Relaxed structures from a DFT study of one NH3 molecule in organosilicate glass (SiCOH) with one methyl group to each Si (modelled as Si22C22O33H66)

They can include metastable forms, forms that only their symmetry keeps from distorting, and reference structures, such as a clean host or a free molecule. Many lattices were held, and may come from another functional. Learned potentials proposed many of the starting structures, and made any amorphous part.

A cell of the film (22 C, 66 H, 33 O and 22 Si atoms), relaxed in r2SCAN+rVV10:
143
Lattice="11.0894 -0.0019 -0.0105 -0.0254 12.0279 0.3979 -0.02 0.3939 12.4046" pbc="T T T"
Si 4.732 3.51 0.121
H 0.97 1.752 0.246
C 5.837 2.039 0.171
O 1.336 7.091 0.311
C 0.791 2.825 0.373
O 5.562 4.836 0.591
H 10.838 2.947 0.667
O 6.167 7.355 0.976
O 3.487 3.31 1.149
Si 6.362 8.982 1.111
H 6.204 1.863 1.187
O 3.691 6.574 1.272
Si 5.238 6.14 1.518
H 3.982 9.47 1.482
Si 1.947 3.483 1.64
Si 2.111 6.571 1.651
H 8.937 2.478 1.889
H 9.395 4.191 1.862
H 10.076 7.113 1.905
O 7.754 9.238 1.938
O 1.641 5.05 1.981
C 4.908 9.689 2.026
H 4.991 10.776 2.128
H 10.608 12.033 2.114
H 7.72 3.724 2.186
H 8.538 6.295 2.206
H 0.861 10.892 2.203
C 8.766 3.451 2.365
H 0.977 0.398 2.698
C 9.298 6.941 2.653
C 0.284 11.617 2.789
H 2.014 8.71 2.851
H 7.462 12.041 2.878
O 1.79 2.665 3.035
H 4.816 9.264 3.033
C 1.797 7.665 3.095
Si 8.551 8.537 3.17
C 5.497 5.755 3.301
H 6.109 0.561 3.457
H 9.744 6.404 3.493
H 0.768 7.615 3.458
H 4.879 4.893 3.581
H 6.535 5.521 3.556
O 9.723 9.525 3.666
H 5.195 6.602 3.928
H 2.46 7.385 3.922
C 6.987 11.972 3.863
H 6.681 10.93 4
Si 9.128 3.352 4.171
Si 10.571 10.792 4.215
O 10.725 3.266 4.44
O 7.467 8.311 4.372
Si 1.203 2.885 4.543
Si 8.163 0.469 4.803
O 8.366 2.075 4.801
O 8.556 4.669 4.931
H 2.111 5.152 4.864
O 9.591 11.803 5.019
H 3.846 11.87 4.988
H 4.43 1.454 5.059
O 1.36 1.467 5.32
O 0.593 10.237 5.271
C 4.03 0.509 5.446
C 2.166 4.203 5.407
H 3.222 3.917 5.475
H 10.381 7.327 5.582
H 0.109 5.768 5.768
Si 7.348 8.151 5.986
C 10.434 6.417 6.19
H 4.909 8.019 6.152
H 5.466 9.707 6.208
Si 2.444 0.795 6.336
Si 8.816 5.531 6.284
H 1.809 4.36 6.43
O 7.588 6.599 6.417
H 1.761 7.862 6.359
C 5.682 8.687 6.545
H 4.774 12.097 6.484
O 8.529 9.066 6.631
O 7.499 12.091 6.638
Si 0.948 10.125 6.854
C 1.946 8.602 7.142
H 3.014 8.834 7.148
H 10.769 6.704 7.191
O 1.799 11.434 7.308
O 2.702 1.794 7.597
O 8.779 4.521 7.555
H 5.614 8.669 7.639
O 10.674 10.109 7.732
H 3.236 6.079 7.901
H 4.6 4.961 8.029
Si 9.2 9.53 8.025
O 9.001 1.183 8.126
H 1.685 8.149 8.102
Si 7.781 12.152 8.236
H 5.849 1.519 8.299
C 3.97 5.654 8.595
C 6.256 0.59 8.716
O 8.281 10.671 8.717
O 0.377 1.789 8.811
Si 1.956 2.072 9.021
H 4.606 6.47 8.952
O 9.261 8.269 9.023
H 5.463 11.843 9.014
Si 8.878 4.604 9.18
Si 9.943 1.711 9.341
O 2.141 3.641 9.402
H 6.838 5.908 9.546
H 6.507 4.177 9.642
O 9.943 5.778 9.56
H 3.319 8.647 9.695
H 6.432 0.747 9.785
O 9.447 3.201 9.759
C 7.23 4.953 9.912
Si 3.108 4.806 9.984
Si 9.967 7.303 10.118
C 2.691 0.955 10.292
O 0.437 7.757 10.255
H 3.77 1.125 10.365
H 2.509 11.942 10.384
C 9.82 0.589 10.801
O 2.202 5.858 10.835
C 3.108 8.58 10.766
H 10.116 11.603 10.939
O 4.162 4.11 11.011
H 7.272 5.005 11.005
Si 1.749 7.393 11.14
H 2.847 9.584 11.12
H 8.791 0.525 11.172
H 2.256 1.091 11.286
H 4.022 8.268 11.28
H 7.34 9.752 11.261
H 5.601 10.093 11.269
H 10.445 0.946 11.625
H 8.013 7.269 11.613
C 9.093 7.406 11.723
H 0.895 3.71 11.807
H 6.685 2.571 11.921
C 6.522 10.168 11.857
H 6.73 11.234 12.002
H 9.263 8.364 12.223
H 5.281 1.534 12.252
H 9.46 6.615 12.384

A cell of the film with one added NH3 (22 C, 69 H, 1 N, 33 O and 22 Si atoms), relaxed in r2SCAN+rVV10:
147
Lattice="11.7805 -0.0868 0.4694 -0.0951 12.0112 -0.5051 0.4679 -0.5009 11.1745" pbc="T T T"
O 1.038 5.568 0.143
O 10.836 7.167 0.153
O 0.865 10.739 0.277
C 10.496 0.236 0.557
H 10.95 1.231 0.559
H 7.858 9.397 0.643
Si 2.452 10.803 0.648
H 9.998 3.469 0.793
Si 2.537 5.669 0.789
H 2.772 1.222 0.895
H 5.487 8.935 0.902
H 9.278 5.056 1.094
O 2.801 7.227 1.139
C 8.733 8.895 1.066
H 7.231 11.716 1.076
O 7.083 2.691 1.189
H 10.155 0.022 1.575
C 3.115 0.477 1.62
H 4.209 0.493 1.589
C 9.547 4.104 1.565
H 8.375 8.028 1.632
H 5.659 7.368 1.698
C 5.271 8.386 1.824
H 9.207 9.587 1.764
O 2.731 9.762 1.865
H 0.792 1.599 2.101
H 2.573 3.556 2.08
C 6.772 11.857 2.06
Si 3.452 8.324 2.164
Si 8.076 3.295 2.344
H 10.329 4.314 2.299
C 2.727 4.618 2.292
H 6.034 0.54 2.435
H 6.377 10.899 2.406
H 2.797 0.782 2.62
H 5.832 8.852 2.64
H 3.755 4.725 2.659
C 0.159 2.111 2.828
H 0.424 3.172 2.831
H 6.68 5.261 2.813
H 10.901 1.941 2.969
H 11.262 9.164 2.964
H 2.049 4.909 3.101
O 8.591 2.013 3.237
C 7.081 4.432 3.409
O 9.245 11.586 3.437
H 10.633 6.082 3.668
Si 8.062 0.567 3.754
H 9.848 8.495 3.813
H 6.238 3.892 3.854
C 3.101 7.852 3.918
C 10.718 9.149 3.916
H 2.029 7.708 4.093
H 3.398 11.205 4.122
H 7.681 4.863 4.217
H 3.613 6.92 4.178
H 4.66 0.511 4.46
Si 0.281 1.405 4.515
N 10.149 5.879 4.542
Si 10.288 10.853 4.456
H 3.456 8.622 4.613
H 10.252 4.879 4.72
H 11.379 8.708 4.67
H 7.546 8.765 4.918
O 11.752 -0.285 5.01
H 4.035 4.847 5.082
C 4.063 -0.052 5.183
O 7.33 0.759 5.198
O 1.754 1.617 5.155
H 0.803 4.815 5.297
H 10.654 6.361 5.284
H 6.683 10.267 5.301
H 1.417 9.818 5.375
H 4.658 11.446 5.356
C 7.18 9.395 5.739
H 5.509 5.503 5.819
O 10.939 2.065 5.888
O 9.612 10.858 5.947
C 4.545 5.03 6.033
Si 2.922 1.039 6.129
C 1.154 4.918 6.33
H 7.817 6.479 6.335
H 6.433 8.815 6.289
O 6.235 2.846 6.401
H 1.786 5.809 6.375
C 1.081 9.649 6.403
Si 7.191 1.561 6.586
H 1.769 4.042 6.556
H 3.941 5.732 6.611
H 1.221 8.59 6.639
O 3.658 2.355 6.728
Si 8.589 9.926 6.811
Si 4.827 3.458 6.947
H 11.788 9.769 6.913
O 8.62 2.044 7.126
Si 10.206 2.306 7.313
O 9.44 8.658 7.35
O 2.258 0.22 7.369
H 8.254 5.128 7.377
C 8.001 6.191 7.376
Si 1.974 10.767 7.556
O 6.494 0.58 7.678
O 10.366 3.888 7.651
O 10.838 6.472 7.671
H 5.185 7.809 7.823
Si 11.505 5.004 7.937
O 3.446 10.161 7.917
H 7.082 6.325 7.951
Si 9.408 7.184 8.033
O 8.079 10.783 8.105
H 10.751 0.213 8.469
O 4.915 3.759 8.54
H 1.439 7.651 8.539
C 10.88 1.281 8.672
H 11.945 1.466 8.84
C 5.336 8.193 8.836
H 7.608 3.751 8.923
H 2.775 6.531 8.889
O 1.147 10.999 8.933
Si 6.982 -0.202 9.018
H 6.414 8.277 9.013
Si 4.517 9.828 9.095
O 5.631 11.014 9.124
H 2.064 2.897 9.229
C 1.947 7.096 9.334
H 2.924 1.372 9.475
O 11.94 4.85 9.503
H 4.946 7.444 9.533
H 10.344 1.512 9.597
O 9.354 7.36 9.65
C 2.77 2.373 9.883
Si 4.347 3.316 10.002
C 7.917 3.699 9.97
H 9.009 3.651 9.994
H 2.371 7.819 10.036
O 7.533 0.848 10.114
Si 0.763 5.951 10.165
O 11.249 9.095 10.328
H 7.613 4.64 10.446
O 3.774 9.81 10.53
O 5.491 2.424 10.742
Si 12.066 10.454 10.701
Si 7.115 2.272 10.809
O 4.101 4.696 10.846
H 2.281 2.28 10.86
Si 10.308 7.879 10.87
H 10.091 -0.246 11.071

A cell of the film with one added NH3 (22 C, 69 H, 1 N, 33 O and 22 Si atoms), relaxed in r2SCAN+rVV10:
147
Lattice="11.7805 -0.0868 0.4694 -0.0951 12.0112 -0.5051 0.4679 -0.5009 11.1745" pbc="T T T"
O 1.019 5.585 0.121
O 10.821 7.203 0.163
O 0.883 10.716 0.254
H 7.853 9.479 0.545
C 10.539 0.254 0.553
H 11.013 1.24 0.559
H 10.007 3.381 0.648
Si 2.468 10.796 0.631
Si 2.515 5.685 0.777
H 2.754 1.217 0.861
H 9.352 4.991 0.954
H 5.511 8.847 0.981
C 8.691 8.937 0.994
O 2.796 7.245 1.11
H 7.202 11.733 1.052
O 7.071 2.744 1.159
C 9.612 4.039 1.431
H 4.212 0.51 1.53
H 8.274 8.077 1.529
H 10.199 0.042 1.572
C 3.12 0.48 1.582
H 9.162 9.601 1.722
H 5.64 7.328 1.875
C 5.252 8.353 1.923
O 2.747 9.773 1.862
H 0.864 1.675 2.099
H 2.564 3.58 2.072
H 10.438 4.234 2.122
Si 3.417 8.314 2.18
Si 8.145 3.288 2.271
C 2.685 4.646 2.286
H 6.024 0.566 2.43
H 6.353 10.918 2.388
C 6.852 -0.138 2.548
H 2.817 0.786 2.587
H 3.696 4.78 2.689
H 5.776 8.868 2.736
C 0.189 2.131 2.824
H 10.945 1.919 2.934
H 0.396 3.204 2.874
H 6.953 5.375 2.858
H 11.229 9.118 2.964
H 1.959 4.931 3.055
O 8.627 1.993 3.157
C 7.262 4.47 3.394
O 9.234 11.574 3.414
H 10.578 6.064 3.482
Si 8.069 0.574 3.72
H 6.365 3.997 3.808
H 9.779 8.516 3.794
C 2.985 7.83 3.912
C 10.676 9.132 3.91
H 1.908 7.676 4.034
H 3.415 11.185 4.1
H 7.889 4.774 4.24
H 3.486 6.895 4.185
N 11.009 5.629 4.295
H 4.672 0.494 4.428
Si 10.286 10.854 4.432
Si 0.298 1.39 4.493
H 10.462 4.798 4.524
O 11.666 11.709 4.45
H 3.308 8.594 4.628
H 11.309 8.667 4.674
H 7.523 8.837 4.891
H 4.016 4.829 5.053
H 10.897 6.273 5.078
C 4.082 -0.07 5.156
O 7.352 0.814 5.163
O 1.763 1.588 5.154
H 0.963 4.813 5.35
H 6.683 10.335 5.318
H 4.683 11.433 5.326
H 1.386 9.852 5.353
H 5.534 5.462 5.72
C 7.177 9.45 5.733
O 10.942 2.025 5.87
O 9.623 10.884 5.931
C 4.566 5.022 5.979
Si 2.95 1.023 6.11
H 7.802 6.521 6.296
H 6.429 8.867 6.279
O 6.268 2.87 6.422
C 1.232 4.906 6.407
C 1.078 9.661 6.386
H 1.867 5.792 6.505
Si 7.215 1.575 6.574
H 4.003 5.758 6.558
H 1.223 8.597 6.593
O 3.693 2.342 6.692
H 1.818 4.026 6.691
Si 8.603 9.953 6.798
Si 4.837 3.466 6.926
H 11.786 9.78 6.927
O 8.643 2.038 7.133
Si 10.231 2.305 7.296
H 8.28 5.141 7.291
C 8.022 6.203 7.322
O 9.449 8.67 7.306
O 2.308 0.209 7.366
Si 1.996 10.756 7.542
O 6.517 0.568 7.643
O 10.389 3.894 7.598
O 10.853 6.475 7.597
H 5.251 7.811 7.808
Si 11.519 5.013 7.918
H 7.11 6.314 7.914
O 3.455 10.121 7.905
Si 9.434 7.192 7.982
O 8.106 10.798 8.106
H 10.774 0.236 8.49
O 4.884 3.787 8.518
H 1.41 7.675 8.527
C 10.917 1.306 8.669
H 11.988 1.482 8.814
C 5.359 8.175 8.833
H 7.567 3.764 8.874
H 2.739 6.543 8.864
O 1.171 11.001 8.919
Si 6.991 -0.198 8.999
H 6.429 8.249 9.059
Si 4.535 9.809 9.082
O 5.641 11.004 9.087
H 2.041 2.922 9.212
C 1.918 7.112 9.316
H 2.897 1.393 9.446
O 11.872 4.886 9.508
H 4.933 7.417 9.499
H 10.402 1.562 9.599
O 9.381 7.358 9.599
C 2.748 2.392 9.861
C 7.89 3.716 9.916
H 8.983 3.67 9.927
Si 4.323 3.336 9.981
H 2.353 7.827 10.018
O 7.516 0.862 10.099
Si 0.735 5.974 10.159
O 11.245 9.117 10.298
H 7.591 4.658 10.394
O 3.802 9.799 10.521
O 5.473 2.44 10.71
Si 12.086 10.458 10.684
H 2.261 2.298 10.839
Si 7.097 2.296 10.777
O 4.08 4.708 10.834
Si 10.302 7.902 10.835
H 10.132 -0.206 11.071

A cell of the film with one added NH3 (22 C, 69 H, 1 N, 33 O and 22 Si atoms), relaxed in r2SCAN+rVV10:
147
Lattice="11.7805 -0.0868 0.4694 -0.0951 12.0112 -0.5051 0.4679 -0.5009 11.1745" pbc="T T T"
O 1.156 5.671 0.07
N 6.365 6.75 0.194
O 0.795 10.968 0.23
C 10.332 0.287 0.48
H 10.725 1.308 0.464
Si 2.683 5.632 0.65
H 5.901 7.556 0.606
Si 2.356 10.797 0.647
H 7.922 9.422 0.658
O 3.175 7.135 1.023
H 7.367 11.772 1.029
C 8.785 8.885 1.067
H 3.259 1.103 1.152
O 7.333 2.651 1.202
H 10.29 3.655 1.207
H 9.331 5.139 1.286
H 10.009 0.069 1.503
H 8.407 8.004 1.595
O 2.401 9.568 1.709
H 2.643 3.461 1.831
H 5.425 9.186 1.79
H 9.272 9.549 1.783
C 3.199 0.293 1.887
C 9.639 4.253 1.853
H 0.746 1.385 2.002
C 2.822 4.505 2.103
H 4.226 0.04 2.164
Si 3.188 8.24 2.233
H 6.141 0.586 2.345
H 6.47 10.935 2.321
Si 8.152 3.326 2.446
C 6.966 -0.113 2.501
H 3.843 4.566 2.499
H 0.5 3.028 2.631
C 4.941 8.683 2.635
C 0.173 1.988 2.71
H 10.244 4.6 2.699
H 6.693 5.258 2.725
H 2.696 0.661 2.783
H 10.902 1.864 2.888
H 2.128 4.763 2.908
H 5.537 7.801 2.894
H 11.32 9.108 3.06
O 8.625 2.057 3.381
C 6.997 4.43 3.378
O 9.306 11.58 3.403
H 1.3 7.242 3.497
H 4.974 9.374 3.485
H 6.103 3.882 3.693
C 2.328 7.552 3.715
Si 8.116 0.561 3.758
H 9.817 8.515 3.793
C 10.709 9.123 3.97
H 2.873 6.683 4.096
H 3.44 11.141 4.25
H 7.466 4.84 4.279
Si 0.312 1.393 4.436
H 2.291 8.29 4.521
Si 10.301 10.847 4.467
H 4.746 0.406 4.557
H 11.283 8.645 4.77
H 7.527 8.817 4.829
O 1.816 1.615 5.007
O 11.765 -0.292 5.051
H 4.146 4.957 5.098
O 7.363 0.628 5.204
H 0.709 4.959 5.161
C 4.094 -0.087 5.282
H 6.626 10.257 5.311
H 1.269 9.943 5.365
H 4.63 11.449 5.535
C 7.159 9.381 5.694
O 11.025 2.129 5.806
O 9.572 10.873 5.934
H 5.546 5.59 5.981
Si 2.912 1.077 6.08
C 4.593 5.065 6.091
O 6.213 2.78 6.196
C 1.14 5.008 6.168
H 1.782 5.893 6.208
H 6.442 8.745 6.222
H 1.76 4.118 6.308
H 7.78 6.486 6.373
C 1.029 9.713 6.407
Si 7.229 1.565 6.509
H 1.282 8.667 6.602
O 3.63 2.409 6.666
H 3.928 5.684 6.699
Si 8.555 9.918 6.777
O 8.65 2.16 6.948
Si 4.879 3.423 6.872
H 11.726 9.723 6.993
Si 10.24 2.354 7.205
O 2.151 0.322 7.304
O 9.425 8.661 7.309
H 8.258 5.13 7.399
C 8.009 6.194 7.404
Si 1.89 10.886 7.529
O 10.437 3.913 7.614
O 6.576 0.681 7.704
O 10.856 6.506 7.673
H 5.019 7.939 7.762
Si 11.564 5.047 7.865
O 3.373 10.329 7.919
H 7.102 6.332 8.002
Si 9.426 7.202 8.021
O 8.013 10.736 8.082
H 10.829 0.205 8.221
C 10.834 1.251 8.54
O 5.119 3.588 8.469
H 1.479 7.8 8.527
H 11.854 1.504 8.847
H 2.83 6.676 8.797
C 5.267 8.331 8.753
H 6.356 8.434 8.82
H 7.945 3.704 8.949
O 1.035 11.134 8.882
Si 6.998 -0.174 9.02
Si 4.453 9.958 9.076
O 5.58 11.135 9.105
H 2.307 2.504 9.208
C 2.005 7.21 9.283
H 10.183 1.334 9.413
O 12.088 4.893 9.408
H 3.34 1.109 9.539
H 4.961 7.586 9.493
O 9.357 7.412 9.637
C 3.069 2.11 9.887
Si 4.542 3.21 9.941
H 9.349 3.391 9.979
C 8.272 3.581 9.983
H 2.437 7.899 10.012
O 7.633 0.788 10.146
Si 0.853 6.015 10.08
O 11.255 9.15 10.313
H 8.108 4.522 10.516
O 3.714 9.913 10.514
O 4.155 4.635 10.638
H 7.486 6.616 10.676
Si 11.978 10.572 10.654
Si 7.345 2.25 10.833
O 5.734 2.511 10.793
Si 10.347 7.907 10.845
H 2.608 2.011 10.876
H 6.101 5.749 10.862
H 9.926 -0.258 10.998
O 11.362 6.689 11.232

A cell of the film with one added NH3 (22 C, 69 H, 1 N, 33 O and 22 Si atoms), relaxed in r2SCAN+rVV10:
147
Lattice="11.7805 -0.0868 0.4694 -0.0951 12.0112 -0.5051 0.4679 -0.5009 11.1745" pbc="T T T"
O 1.059 5.578 -0.053
O 0.832 10.71 0.269
C 10.44 0.176 0.564
H 10.895 1.169 0.588
Si 2.494 5.676 0.716
H 7.887 9.276 0.738
Si 2.412 10.789 0.664
H 10.248 3.242 0.768
H 9.551 4.862 0.889
H 5.477 8.878 0.945
H 2.785 1.231 1.028
O 2.791 7.232 1.051
C 8.785 8.753 1.082
H 7.35 11.713 1.067
O 7.175 2.819 1.242
C 9.802 3.962 1.462
H 10.092 -0.056 1.576
H 8.46 7.861 1.627
C 3.069 0.436 1.722
H 4.163 0.416 1.752
H 5.642 7.349 1.819
H 9.305 9.412 1.78
C 5.233 8.364 1.881
O 2.689 9.729 1.862
H 2.308 3.608 2.022
C 6.847 11.856 2.028
H 0.741 1.462 2.101
Si 3.4 8.284 2.144
H 10.578 4.255 2.175
C 2.473 4.666 2.246
Si 8.293 3.337 2.332
H 6.098 0.518 2.362
H 6.458 10.891 2.365
H 5.088 2.793 2.546
H 2.71 0.685 2.723
H 5.745 8.878 2.701
C 0.135 1.983 2.844
H 0.393 3.043 2.825
H 3.432 4.73 2.77
H 7.419 5.585 2.813
H 1.688 4.993 2.936
H 10.868 1.805 3.025
H 11.199 9.041 3.145
O 8.635 2.028 3.264
C 7.61 4.682 3.406
N 4.808 2.875 3.524
O 9.256 11.598 3.496
H 3.908 2.405 3.614
Si 8.085 0.584 3.764
H 6.678 4.4 3.904
C 2.978 7.773 3.871
H 9.684 8.506 3.899
H 1.894 7.683 4.005
H 5.481 2.343 4.074
H 3.432 6.81 4.123
C 10.595 9.089 4.058
H 8.347 4.94 4.176
H 3.376 11.01 4.311
Si 0.328 1.313 4.534
Si 10.26 10.837 4.534
H 4.724 0.218 4.578
H 3.345 8.509 4.595
O 11.672 11.64 4.562
H 11.16 8.607 4.863
H 0.416 5.055 4.954
H 7.441 8.879 4.958
O 1.848 1.513 5.072
O 7.29 0.797 5.177
H 4.152 4.864 5.156
C 4.072 -0.238 5.327
H 6.649 10.416 5.337
H 1.322 9.879 5.373
H 4.606 11.277 5.567
C 7.104 9.524 5.779
H 1.554 4.123 5.94
C 0.957 5.041 5.908
H 1.638 5.897 5.912
O 11.06 1.998 5.965
O 9.572 10.926 6.018
Si 2.944 0.966 6.148
C 4.462 5.028 6.192
H 5.373 5.636 6.184
H 7.676 6.539 6.324
H 6.329 8.979 6.325
O 6.252 2.877 6.415
C 1.099 9.612 6.41
Si 7.213 1.592 6.582
H 1.393 8.57 6.561
O 3.689 2.289 6.713
H 3.684 5.584 6.722
Si 8.536 9.986 6.855
Si 4.821 3.417 6.992
H 11.795 9.586 7.015
O 8.665 2.057 7.058
Si 10.238 2.324 7.32
H 8.22 5.142 7.258
C 7.943 6.197 7.33
O 9.363 8.677 7.313
O 2.18 0.23 7.384
O 10.364 3.923 7.577
O 10.782 6.519 7.641
Si 1.942 10.769 7.568
O 6.552 0.626 7.709
Si 11.506 5.062 7.736
H 5.171 7.878 7.844
O 3.436 10.224 7.942
H 7.054 6.272 7.962
Si 9.342 7.2 7.989
O 8.065 10.802 8.19
H 1.451 7.801 8.491
H 10.771 0.288 8.568
O 4.944 3.614 8.6
O 0.379 4.958 8.749
C 10.839 1.363 8.759
H 2.829 6.727 8.805
C 5.362 8.282 8.842
H 7.597 3.75 8.918
O 1.094 10.979 8.934
H 11.883 1.595 8.994
H 6.446 8.385 8.972
Si 6.993 -0.144 9.074
Si 4.514 9.901 9.116
O 5.604 11.112 9.155
H 2.134 2.744 9.253
C 1.964 7.22 9.262
H 3.003 1.251 9.624
H 10.23 1.585 9.64
O 9.249 7.396 9.602
H 5.014 7.538 9.567
C 2.814 2.271 9.969
C 7.917 3.737 9.962
H 9.01 3.705 9.976
Si 0.816 5.963 9.961
H 2.332 7.909 10.024
Si 4.372 3.246 10.076
O 7.565 0.891 10.177
O 11.218 9.052 10.312
H 7.605 4.688 10.412
O 3.767 9.857 10.547
Si 12.022 10.413 10.699
Si 10.279 7.813 10.798
H 2.284 2.224 10.926
Si 7.161 2.325 10.868
O 5.532 2.421 10.874
O 4.123 4.65 10.87
H 10.042 -0.292 11.069
O 11.266 6.55 11.09

A cell of the film with one added NH3 (22 C, 69 H, 1 N, 33 O and 22 Si atoms), relaxed in r2SCAN+rVV10:
147
Lattice="11.7805 -0.0868 0.4694 -0.0951 12.0112 -0.5051 0.4679 -0.5009 11.1745" pbc="T T T"
O 1.095 5.635 0.194
O 10.909 7.273 0.244
O 0.956 10.818 0.314
C 10.597 0.319 0.581
H 11.059 1.311 0.585
H 7.944 9.556 0.606
H 10.097 3.453 0.722
Si 2.542 10.871 0.691
Si 2.593 5.734 0.845
H 2.892 1.289 0.937
H 9.444 5.063 1.029
H 5.572 8.914 0.995
C 8.78 9.015 1.06
H 7.322 11.821 1.099
O 7.165 2.808 1.226
O 2.871 7.296 1.174
C 9.703 4.11 1.505
H 10.251 0.11 1.599
H 4.316 0.54 1.632
H 8.359 8.158 1.597
C 3.222 0.54 1.662
H 9.25 9.681 1.787
H 5.726 7.411 1.913
C 5.327 8.432 1.948
O 2.807 9.829 1.909
H 0.913 1.626 2.13
H 2.645 3.632 2.144
H 10.526 4.303 2.198
Si 3.495 8.379 2.228
Si 8.231 3.361 2.34
C 2.762 4.699 2.357
H 6.473 10.978 2.416
H 6.126 0.626 2.475
C 6.961 -0.069 2.592
H 2.909 0.851 2.662
H 5.85 8.966 2.748
H 3.772 4.835 2.764
C 0.271 2.135 2.851
H 0.515 3.201 2.855
H 7.018 5.442 2.899
H 11.016 1.946 2.988
H 11.322 9.183 3.039
H 2.031 4.984 3.121
O 8.71 2.073 3.238
C 7.339 4.549 3.449
O 9.331 11.65 3.48
H 10.59 6.062 3.605
Si 8.16 0.643 3.782
H 9.854 8.585 3.841
H 6.447 4.072 3.872
C 3.094 7.899 3.968
C 10.754 9.193 3.977
H 2.018 7.745 4.111
H 3.599 6.964 4.233
H 3.507 11.244 4.153
H 7.964 4.873 4.289
N 11.061 5.63 4.398
H 4.772 0.547 4.487
Si 0.388 1.446 4.542
Si 10.366 10.915 4.505
H 10.557 4.772 4.623
H 3.43 8.663 4.679
H 11.371 8.717 4.747
H 7.582 8.872 4.982
O 11.841 -0.243 5.052
H 4.083 4.9 5.135
C 4.174 -0.013 5.212
O 7.427 0.865 5.22
O 1.859 1.651 5.19
H 10.942 6.254 5.196
H 1.071 4.882 5.441
H 1.468 9.895 5.409
H 6.758 10.385 5.386
H 4.766 11.487 5.387
H 5.618 5.516 5.778
C 7.242 9.501 5.814
O 11.045 2.12 5.904
O 9.688 10.938 5.995
C 4.651 5.084 6.053
Si 3.036 1.083 6.157
H 7.861 6.588 6.389
H 6.489 8.935 6.37
C 1.16 9.711 6.443
O 6.354 2.93 6.481
C 1.327 4.976 6.502
Si 7.304 1.636 6.629
H 4.104 5.823 6.643
H 1.96 5.861 6.608
O 3.779 2.398 6.749
H 1.308 8.649 6.66
H 1.911 4.096 6.792
Si 8.675 10.007 6.87
Si 4.922 3.522 6.99
H 11.867 9.827 6.982
O 8.739 2.103 7.163
Si 10.325 2.373 7.334
O 2.384 0.266 7.405
H 8.36 5.201 7.363
C 8.099 6.261 7.408
O 9.527 8.727 7.375
Si 2.075 10.817 7.591
O 6.615 0.635 7.708
O 10.478 3.957 7.66
O 10.934 6.537 7.669
H 5.329 7.866 7.889
Si 11.602 5.076 7.996
H 7.196 6.363 8.015
O 3.537 10.186 7.956
Si 9.515 7.251 8.057
O 8.186 10.852 8.18
H 10.88 0.288 8.495
O 4.968 3.834 8.583
H 1.503 7.705 8.58
C 11.009 1.356 8.694
H 12.075 1.542 8.856
H 7.669 3.81 8.933
C 5.436 8.245 8.909
H 2.834 6.591 8.963
O 1.251 11.068 8.968
Si 7.076 -0.135 9.066
H 6.506 8.322 9.134
Si 4.61 9.88 9.14
O 5.716 11.076 9.145
H 2.127 2.97 9.288
C 2.001 7.162 9.39
H 2.988 1.441 9.503
H 10.479 1.59 9.622
O 11.936 4.947 9.59
H 5.01 7.495 9.584
O 9.47 7.42 9.674
C 2.837 2.436 9.929
Si 4.41 3.386 10.049
H 9.081 3.716 9.99
C 7.988 3.768 9.976
H 2.418 7.896 10.084
O 7.604 0.919 10.169
Si 0.812 6.032 10.236
Si 0.383 10.619 10.264
H 7.693 4.715 10.446
O 11.339 9.177 10.359
O 3.867 9.878 10.574
Si 7.189 2.355 10.844
O 5.566 2.5 10.779
H 2.355 2.33 10.907
O 4.158 4.757 10.901
Si 10.392 7.97 10.906
H 10.195 -0.157 11.092
